Relaxed structures: P4/nmm CuMnAs(001) on Fm-3m ScSe(100)

1 cell of CuMnAs(001) on 1 of ScSe(100), with [010] along [011]; the film is strained by +2.1% and +2.1% in the plane and −2.3% along its normal. The learned potential PET-MAD placed the film on the substrate, for up to three pairs of terminations. DFT then relaxed up to 6 Å on each side of the interface, with the rest of the substrate held and the rest of the film rigid, and the same atoms of each slab alone.

The interface (4 As, 4 Cu, 4 Mn, 5 Sc and 5 Se atoms), relaxed in r2SCAN+rVV10:
22
Lattice="3.8564 0 0 0 3.8564 0 0 0 38.4" pbc="T T F"
Se 1.926 1.918 7.254
Sc 3.855 3.846 7.611
Sc 1.927 1.918 10.037
Se 3.854 3.847 10.178
Sc 0 0 12.827
Se 1.928 1.928 12.827
Se 0.001 3.856 15.538
Sc 1.93 1.928 15.594
Sc 3.808 3.842 18.236
Se 1.894 1.918 18.266
Cu 3.641 1.861 20.559
Cu 1.679 3.798 20.574
As 1.715 1.87 22.077
Mn 3.632 3.796 22.478
Mn 1.694 1.864 24.541
As 3.623 3.793 24.982
Cu 3.625 1.865 26.582
Cu 1.697 3.793 26.582
As 1.697 1.865 28.198
Mn 3.625 3.793 28.662
Mn 1.697 1.865 30.625
As 3.625 3.793 31.088

The strained slab of P4/nmm CuMnAs(001) alone (4 As, 4 Cu and 4 Mn atoms), relaxed in r2SCAN+rVV10:
12
Lattice="3.8564 0 0 0 3.8564 0 0 0 24" pbc="T T F"
Cu 3.623 1.863 6.839
Cu 1.694 3.791 6.839
As 1.694 1.863 8.251
Mn 3.622 3.792 8.703
Mn 1.693 1.865 10.733
As 3.622 3.793 11.201
Cu 3.621 1.865 12.808
Cu 1.693 3.793 12.808
As 1.693 1.865 14.425
Mn 3.621 3.793 14.889
Mn 1.693 1.865 16.852
As 3.621 3.793 17.315

The interface (4 As, 4 Cu, 4 Mn, 5 Sc and 5 Se atoms), relaxed in r2SCAN+rVV10:
22
Lattice="3.8564 0 0 0 3.8564 0 0 0 38.4" pbc="T T F"
Se 1.926 1.918 7.09
Sc 3.855 3.846 7.446
Sc 1.927 1.918 9.873
Se 3.854 3.847 10.013
Sc 0 0 12.663
Se 1.928 1.928 12.663
Sc 1.927 1.934 15.323
Se 3.855 0.006 15.391
Se 1.926 1.937 18.022
Sc 3.854 0.009 18.178
As 3.85 0.011 20.77
Mn 1.922 1.939 21.128
Mn 3.847 0.01 23.229
As 1.919 1.938 23.681
Cu 1.919 0.01 25.266
Cu 3.847 1.938 25.266
As 3.847 0.01 26.874
Mn 1.919 1.938 27.337
Mn 3.847 0.01 29.3
As 1.919 1.938 29.764
Cu 1.919 0.01 31.38
Cu 3.847 1.938 31.38

The strained slab of P4/nmm CuMnAs(001) alone (4 As, 4 Cu and 4 Mn atoms), relaxed in r2SCAN+rVV10:
12
Lattice="3.8564 0 0 0 3.8564 0 0 0 24" pbc="T T F"
As 3.848 0.003 6.642
Mn 1.92 1.931 6.984
Mn 3.847 0.009 9.111
As 1.918 1.937 9.616
Cu 1.918 0.01 11.211
Cu 3.846 1.938 11.211
As 3.846 0.011 12.808
Mn 1.918 1.939 13.272
Mn 3.846 0.011 15.235
As 1.918 1.939 15.698
Cu 1.918 0.011 17.315
Cu 3.846 1.939 17.315
